Relaxed point defects in MgB12C2 (Imma)

Each is one defect in a periodic cell, named by the atoms that it adds and removes. Nearby atoms may have rearranged, and its site needn't be the most stable one. Unless it was free, the lattice is the bulk crystal's, which may come from another functional.

B in place of one C atom (B193C31Mg16, charge -1), relaxed in r2SCAN:
240
Lattice="0 -9.8023 7.9157 0 9.8023 7.9157 -11.206 0 7.9157" pbc="T T T"
B -0.908 -0.629 1.261
B 0.001 0.914 1.404
B -1.908 -0.625 2.693
Mg 0.001 -2.405 2.872
B 0.001 1.65 2.921
C -0.001 3.403 2.956
B -1.371 0.833 3.577
B -2.813 -1.642 3.798
B -2.826 1.634 4.134
B -1.34 -4.066 4.368
B -4.274 -0.839 4.373
B -1.358 -0.828 4.373
C 0.001 -3.309 4.977
C -0.001 -1.58 4.977
Mg -0.001 2.404 4.982
B -3.73 0.621 5.233
B -1.93 0.618 5.239
B -1.9 4.281 5.226
B -2.8 -3.985 5.395
B -2.817 -0.925 5.398
B 0 -3.98 6.477
B -5.61 -0.921 6.484
B -0.001 -0.914 6.474
B 0 5.818 6.476
B -0.903 -5.527 6.649
B -6.513 0.627 6.649
B -4.709 0.624 6.647
B -0.911 0.629 6.642
B -0.905 4.272 6.639
Mg -2.782 2.445 6.805
C -2.803 -3.314 6.895
C -2.808 -1.591 6.899
B -4.144 -4.07 7.506
B -1.46 -4.065 7.504
B -7.066 -0.834 7.507
B -4.148 -0.835 7.507
B -1.46 -0.833 7.503
B -1.459 5.733 7.503
B 0 -8.169 7.731
B 0 1.638 7.749
B 0 3.263 7.748
B -0.001 -6.539 7.757
B -5.605 1.637 7.753
B -5.604 3.263 7.752
B -5.604 -3.265 8.08
B 0 -3.256 8.071
B -5.606 -1.64 8.081
B 0 -1.635 8.074
B 0 6.537 8.075
B 0 8.161 8.071
B -1.458 -8.976 8.316
B -4.143 -5.735 8.328
B -1.455 -5.73 8.334
B -9.748 0.826 8.316
B -7.065 0.834 8.33
B -4.145 0.832 8.325
B -1.457 0.831 8.325
B -7.063 4.068 8.328
B -4.143 4.067 8.325
B -1.458 4.069 8.323
C -2.801 -8.218 8.939
C -2.801 -6.485 8.94
C -8.405 1.584 8.939
C -2.801 1.588 8.932
C -8.406 3.317 8.94
C -2.802 3.314 8.934
Mg -2.798 -2.454 9.005
Mg -8.422 -2.433 9.009
Mg -2.785 7.369 9.009
B -6.509 -4.274 9.186
B -4.701 -4.273 9.187
B -0.908 -4.256 9.181
B -10.299 -0.629 9.177
B -6.508 -0.63 9.187
B -4.7 -0.629 9.186
B -0.904 -0.63 9.184
B -6.504 5.53 9.187
B -4.696 5.529 9.186
B -0.904 5.531 9.186
B 0.001 0.917 9.35
B 0 3.984 9.349
B -5.604 -5.82 9.351
B -0.001 -5.801 9.37
B -5.602 0.918 9.352
B -5.603 3.982 9.351
B -2.804 -8.887 10.447
B -2.799 -5.813 10.441
B -8.401 0.914 10.447
B -2.801 0.918 10.434
B -8.409 3.989 10.441
B -2.8 3.983 10.437
B -9.31 -4.272 10.603
B -7.501 -4.274 10.604
B -3.713 -4.267 10.604
B -1.91 -4.253 10.603
B -9.3 -0.625 10.609
B -7.488 -0.634 10.609
B -3.709 -0.626 10.602
B -1.9 -0.629 10.599
B -7.493 5.535 10.605
B -3.705 5.528 10.603
B -1.896 5.531 10.604
B -3.719 9.169 10.609
Mg 0.001 -2.462 10.78
Mg -5.609 -2.447 10.788
Mg -5.596 7.356 10.788
C -5.609 -8.214 10.851
C -5.605 -6.487 10.853
C -5.597 1.589 10.851
C 0 1.587 10.851
C -5.601 3.315 10.853
C -0.001 3.313 10.852
B -4.273 -8.974 11.463
B -6.947 -5.735 11.463
B -4.26 -5.731 11.464
B -1.335 -5.698 11.464
B -9.835 0.833 11.493
B -6.933 0.827 11.463
B -4.259 0.836 11.461
B -1.343 0.832 11.458
B -9.872 4.104 11.464
B -6.947 4.071 11.463
B -4.259 4.067 11.463
B -1.341 4.07 11.463
B -8.403 -3.266 11.712
B -2.813 -3.253 11.714
B -8.394 -1.642 11.713
B -2.806 -1.633 11.708
B -8.393 6.549 11.714
B -2.803 6.537 11.712
B -8.407 -6.54 12.037
B -2.801 -6.536 12.038
B -2.8 1.638 12.034
B -8.406 3.265 12.038
B -2.799 3.262 12.037
B -8.38 1.633 12.05
B -9.865 -4.067 12.284
B -6.946 -4.07 12.286
B -4.265 -4.064 12.287
B -1.351 -4.054 12.286
B -9.848 -0.828 12.29
B -6.932 -0.84 12.288
B -4.26 -0.831 12.285
B -1.343 -0.834 12.278
B -9.854 5.748 12.286
B -6.941 5.738 12.287
B -4.259 5.732 12.287
B -6.946 8.97 12.285
C -5.604 -3.314 12.897
C 0.001 -3.306 12.893
C -5.595 -1.592 12.9
C -0.001 -1.586 12.884
C -5.601 6.488 12.897
C -5.611 8.21 12.9
Mg -5.587 -7.356 12.961
Mg -5.621 2.446 12.961
Mg -0.001 2.446 12.974
B -7.5 -9.173 13.143
B -9.311 -5.53 13.145
B -7.501 -5.533 13.145
B -3.707 -5.524 13.142
B -7.475 0.621 13.149
B -3.704 0.63 13.143
B -1.895 0.626 13.136
B -9.306 4.28 13.141
B -7.499 4.278 13.142
B -3.705 4.27 13.145
B -1.895 4.273 13.145
B -9.275 0.617 13.155
B -8.405 -3.985 13.31
B -2.805 -3.976 13.311
B -8.389 -0.925 13.314
B -2.802 -0.917 13.307
B -8.401 5.825 13.31
B -8.405 8.885 13.307
B -5.603 -3.984 14.397
B -5.597 -0.921 14.399
B -0.001 -0.921 14.387
B -5.602 5.819 14.397
B -0.908 0.624 14.548
B -10.304 -5.527 14.564
B -6.509 -5.531 14.562
B -4.698 -5.529 14.56
B -10.295 0.629 14.558
B -6.497 0.624 14.563
B -4.693 0.628 14.565
B -10.302 4.272 14.555
B -6.509 4.273 14.561
B -4.699 4.272 14.561
Mg -8.424 2.445 14.72
Mg -8.422 -7.359 14.758
C -8.403 -3.314 14.81
C -2.802 -3.312 14.813
C -8.399 -1.591 14.814
C -2.803 -1.59 14.806
Mg -2.783 2.444 14.758
C -8.404 6.49 14.812
C -8.404 8.212 14.806
B -9.746 -4.065 15.419
B -7.062 -4.069 15.422
B -4.143 -4.067 15.421
B -9.746 -0.833 15.418
B -7.059 -0.835 15.422
B -4.141 -0.834 15.423
B -1.46 -0.837 15.411
B -9.747 5.732 15.419
B -7.063 5.735 15.422
B -9.747 8.965 15.411
B -5.601 1.637 15.669
B -5.603 3.263 15.667
B -5.601 -3.265 15.996
B -5.601 -1.64 15.997
B -9.751 -5.731 16.249
B -9.748 0.831 16.241
B -7.06 0.832 16.24
B -4.141 0.834 16.246
B -9.748 4.068 16.239
B -7.063 4.068 16.241
C -8.404 1.588 16.848
C -8.405 3.314 16.85
Mg -8.409 -2.454 16.921
B -10.297 -4.256 17.097
B -10.302 -0.63 17.1
B -6.506 -0.629 17.101
B -4.698 -0.63 17.103
B -10.301 5.531 17.101
B -5.603 0.918 17.267
B -8.404 0.918 18.349
B -8.407 3.983 18.353
B -9.296 -4.254 18.518
B -9.308 -0.629 18.515
B -7.499 -0.627 18.517
B -9.863 0.832 19.374
B -6.947 0.835 19.376
B -9.865 4.069 19.378
B -8.401 -1.633 19.624
B -8.405 1.638 19.95
B -9.863 -0.833 20.194
B -9.309 0.626 21.052
B -10.298 0.624 22.464
